Relaxed surfaces of Rb3Cu5Se5 (C2221)

Miller indices refer to the conventional cell with roughly a = 7.0 Å, b = 19.7 Å, c = 11.2 Å. A slab's termination, or an adsorbate's site, needn't be the most stable one. Unless it was free, the lattice is the bulk crystal's, which may come from another functional.

A (021) slab (20 Cu, 12 Rb and 20 Se atoms), relaxed in r2SCAN+rVV10 with the first 19 atoms held:
52
Lattice="6.9294 0 0 3.4647 14.9267 0 0 0 29.878" pbc="T T F"
Se 4.503 14.808 12.183
Cu 9.127 14.732 12.357
Se 2.434 8.111 12.842
Cu 4.728 7.962 13.067
Rb 3.465 11.613 13.195
Se 4.495 1.339 13.627
Cu 2.202 1.097 13.747
Rb 3.465 4.88 14.025
Cu 8.197 9.178 14.524
Se 5.891 9.36 14.47
Se 1.073 2.319 15.354
Cu 5.687 2.319 15.354
Se 2.426 10.205 16.237
Cu 4.732 10.388 16.183
Rb 6.929 14.685 16.683
Cu 2.202 3.542 16.961
Se 4.495 3.299 17.08
Rb 6.929 7.952 17.512
Cu 8.192 11.604 17.64
Se 7.926 10.437 7.967
Se 5.988 3.615 8.687
Cu 6.511 11.875 8.997
Rb 3.569 8.324 9.069
Cu 8.998 11.96 9.309
Rb 3.336 1.608 9.723
Cu 7.404 5.059 9.692
Se 4.347 11.699 9.79
Cu 4.932 5.116 10.052
Se 2.632 4.983 10.491
Cu 5.641 13.293 10.851
Se 7.963 13.359 10.894
Rb 6.969 9.868 11.311
Cu 8.221 6.545 11.542
Se 5.895 6.585 11.612
Rb 6.922 3.128 12.133
Se 5.892 11.472 17.862
Rb 6.897 1.427 18.497
Cu 5.58 4.771 18.547
Se 7.898 4.661 18.583
Se 9.38 12.902 19.16
Cu 4.765 13.04 19.186
Rb 3.575 9.49 19.516
Se 4.173 6.194 19.67
Cu 1.858 6.321 19.973
Se 6.129 14.623 20.187
Cu 6.344 6.469 20.29
Cu 8.446 14.485 20.64
Rb 3.244 3.013 20.984
Se 7.748 8.09 21.046
Cu 3.991 14.591 21.03
Rb 7.074 11.403 21.294
Se 6.004 1.102 21.99

A (130) slab (30 Cu, 18 Rb and 30 Se atoms), relaxed in r2SCAN+rVV10 with the first 36 atoms held:
78
Lattice="11.2008 0 0 0 14.3313 0 0 0 31.0545" pbc="T T F"
Se 5.195 7.857 12.442
Rb 8.401 6.25 12.637
Cu 0.145 8.074 12.551
Cu 5.695 13.978 12.721
Se 10.934 14.089 12.936
Se 5.334 11.785 13.347
Rb 2.8 5.292 13.646
Cu 0.094 11.896 13.563
Cu 5.745 3.469 13.733
Se 10.795 3.686 13.842
Rb 2.8 9.567 14.176
Se 5.867 1.264 14.366
Cu 11.106 1.485 14.466
Rb 2.8 13.911 14.632
Cu 5.6 7.383 14.672
Se 0 7.506 14.789
Se 6.006 5.181 15.261
Cu 11.056 5.301 15.472
Cu 5.455 11.268 15.583
Se 0.406 11.387 15.794
Se 5.6 9.062 16.266
Rb 8.401 2.657 16.423
Cu 0 9.185 16.382
Cu 5.506 0.752 16.589
Se 0.267 0.973 16.689
Rb 8.401 7.002 16.878
Se 5.195 12.882 17.213
Cu 0.145 13.099 17.321
Rb 8.401 11.276 17.408
Cu 5.695 4.672 17.491
Se 10.934 4.783 17.707
Se 5.334 2.479 18.118
Cu 0.094 2.59 18.334
Rb 2.8 10.318 18.417
Cu 5.745 8.495 18.504
Se 10.795 8.712 18.612
Se 4.814 6.829 8.451
Rb 2.859 14.099 8.601
Se 11.109 12.762 9.009
Rb 2.792 4.371 9.227
Rb 1.528 9.194 9.39
Se 4.661 10.815 9.417
Cu 4.921 8.581 9.849
Se 0.406 2.333 10.132
Se 5.646 0.228 10.384
Rb 8.062 11.701 10.359
Cu 0.104 0.119 10.63
Cu 5.163 6.308 10.67
Cu 4.912 12.445 11.017
Se 0.533 6.324 11.107
Cu 0.121 12.114 11.161
Se 5.674 4.188 11.505
Rb 8.553 1.98 11.616
Cu 0.204 4.098 11.598
Cu 5.075 10.09 11.709
Cu 5.257 1.94 11.88
Se 10.672 10.174 12.165
Se 5.071 6.394 18.89
Cu 10.857 0.297 19.174
Cu 10.675 6.479 19.346
Rb 2.953 0.257 19.438
Se 0.074 12.381 19.55
Cu 5.805 12.471 19.457
Cu 5.722 4.454 19.894
Se 6.133 10.244 19.947
Cu 10.512 4.123 20.037
Cu 5.704 2.118 20.425
Cu 10.764 10.26 20.384
Se 0.045 2.009 20.67
Rb 2.462 4.867 20.695
Se 6.006 14.235 20.923
Cu 10.522 7.988 21.206
Se 10.262 5.753 21.638
Rb 7.128 7.374 21.664
Rb 8.392 12.198 21.828
Se 5.509 3.807 22.045
Rb 8.46 2.469 22.453
Se 10.414 9.74 22.603

A (131) slab (30 Cu, 18 Rb and 30 Se atoms), relaxed in r2SCAN+rVV10 with the first 30 atoms held:
78
Lattice="13.1709 0 0 -5.4684 13.247 0 0 0 29.4979" pbc="T T F"
Se 8.622 3.727 12.259
Cu 5.715 9.112 12.339
Se 0.608 4.239 12.83
Cu -1.998 12.045 12.77
Se 6.432 7.022 13.025
Cu 3.938 12.506 13.285
Cu 1.487 2.22 13.526
Se 4.287 10.269 13.737
Rb 2.793 6.878 13.907
Se -0.847 7.771 13.86
Cu 7.744 2.814 14.189
Rb 11.201 2.061 14.266
Cu -0.377 5.579 14.432
Rb 0.97 10.75 14.394
Se 8.046 0.567 14.624
Rb 9.378 6.009 14.685
Rb 4.615 1.451 14.813
Se -2.347 11.351 14.944
Cu 5.962 6.214 15.14
Rb 7.555 9.881 15.173
Cu -2.065 9.084 15.326
Se 1.184 1.542 15.713
Se 6.677 4.124 15.77
Cu 4.005 9.641 15.948
Cu -3.775 12.613 16.247
Se -1.092 4.724 16.441
Se 4.977 7.659 16.648
Cu 2.069 13.044 16.728
Cu -0.175 2.73 17.159
Se -3.037 8.171 17.219
Se 4.434 0.114 8.458
Se 10.35 3.22 8.544
Rb -3.486 10.422 9.221
Rb 6.599 2.547 9.399
Rb 4.761 6.703 9.412
Se 8.445 6.828 9.373
Se 3.043 3.783 9.613
Cu 9.109 4.676 9.748
Cu 3.448 1.567 9.985
Rb 0.033 1.921 9.991
Se 6.364 10.028 10.165
Rb 2.378 10.892 10.151
Cu 9.794 2.5 10.649
Rb -1.387 6.05 10.61
Cu -1.212 12.618 10.565
Se 1.782 7.469 10.689
Cu 7.367 8.098 10.949
Cu 1.89 5.156 11.045
Se 10.046 0.292 11.305
Se -0.871 10.527 11.421
Cu 7.858 5.803 11.521
Cu 5.466 11.46 11.694
Cu 0.232 8.559 11.956
Se 2.646 0.834 12.092
Se 2.729 10.917 17.337
Cu 5.46 3.285 17.572
Cu 0.024 0.369 17.718
Cu -2.422 6.03 17.944
Se 6.07 1.065 18.021
Se -4.42 11.612 18.243
Cu 3.699 6.636 18.31
Se 3.674 4.362 18.514
Rb -1.029 10.594 18.489
Cu 11.335 3.749 18.586
Cu 8.927 9.372 18.833
Cu 1.559 12.47 19.013
Rb 6.796 5.98 19.107
Se 12.259 1.756 19.288
Rb 2.823 1.284 19.377
Rb 5.639 10.407 19.541
Cu 2.288 10.203 19.569
Rb 0.685 5.644 19.749
Cu 9.668 7.258 19.759
Se 3.06 8.108 19.934
Se 10.188 5.055 20.098
Rb 8.835 1.752 20.168
Se 8.285 8.648 20.895
Se 1.347 11.646 21.086

A (132) slab (30 Cu, 18 Rb and 30 Se atoms), relaxed in r2SCAN+rVV10 with the first 29 atoms held:
78
Lattice="14.3313 0 0 -4.28 14.7137 0 0 0 27.1973" pbc="T T F"
Cu 2.302 12.517 11.582
Rb 12.42 1.174 11.719
Cu -0.739 4.503 11.984
Rb 8.075 0.879 12.066
Se 4.508 12.199 12.142
Cu -1.612 11.798 12.202
Se 7.571 4.365 12.291
Rb 3.801 0.535 12.469
Cu 9.776 3.812 12.717
Cu 8.835 11.097 12.801
Se 0.59 11.725 12.914
Rb 9.785 7.237 13.237
Se 3.69 4.022 13.319
Se 11.04 10.764 13.416
Cu 5.892 3.332 13.504
Rb 5.51 6.894 13.641
Cu 5.019 10.483 13.6
Se -0.228 3.336 13.91
Se 7.22 9.841 13.873
Rb 1.166 6.599 13.988
Se 10.293 2.27 14.34
Cu 1.978 2.833 14.313
Cu 1.099 10.041 14.41
Se 3.292 9.36 14.653
Se 6.365 1.577 14.939
Cu 12.487 2.138 15.051
Cu -2.723 9.423 15.213
Rb 3.114 12.794 15.351
Cu 8.566 1.409 15.616
Rb -0.439 3.962 8.046
Se 13.753 0.636 8.288
Se -1.58 7.603 8.687
Cu 7.656 14.227 9.031
Se 9.722 0.064 9.057
Rb 8.854 3.691 9.057
Se 8.849 7.124 9.744
Rb 10.717 10.091 9.663
Se 1.663 13.918 9.669
Cu 9.935 13.656 9.751
Cu 11.075 6.529 9.895
Cu 3.856 13.311 9.883
Cu -0.874 6.283 10.343
Rb 6.475 9.587 10.337
Se 4.841 6.66 10.359
Se -2.243 13.127 10.432
Rb 1.824 8.786 10.586
Cu 0.014 12.651 10.584
Cu 7.042 6.084 10.727
Cu 6.145 13.117 10.651
Se 1.102 5.248 10.805
Se 8.341 12.424 10.99
Se 11.4 4.643 11.318
Cu 3.327 5.332 11.422
Rb -1.372 12.51 15.546
Cu 7.618 8.547 15.789
Se -0.51 9.142 15.764
Se 2.496 1.317 15.959
Cu 4.677 0.698 16.444
Cu 10.854 0.979 16.427
Cu 3.925 7.896 16.423
Se 9.826 8.732 16.508
Rb 8.611 12.075 16.46
Rb 4.467 4.238 16.782
Se 13.097 0.905 16.892
Se 6.106 7.235 16.894
Cu 11.879 7.826 16.999
Cu 0.912 0.099 17.217
Cu 6.95 0.602 17.248
Se 2.143 6.731 17.316
Cu -0.049 7.359 17.271
Rb 9.284 5.407 17.391
Rb 0.239 3.842 17.562
Se 9.147 0.154 17.657
Se 1.1 13.867 18.122
Cu -1.137 14.279 18.096
Se -1.711 6.472 18.627
Se -2.974 13.025 18.607
Rb -1.049 10.251 19.125
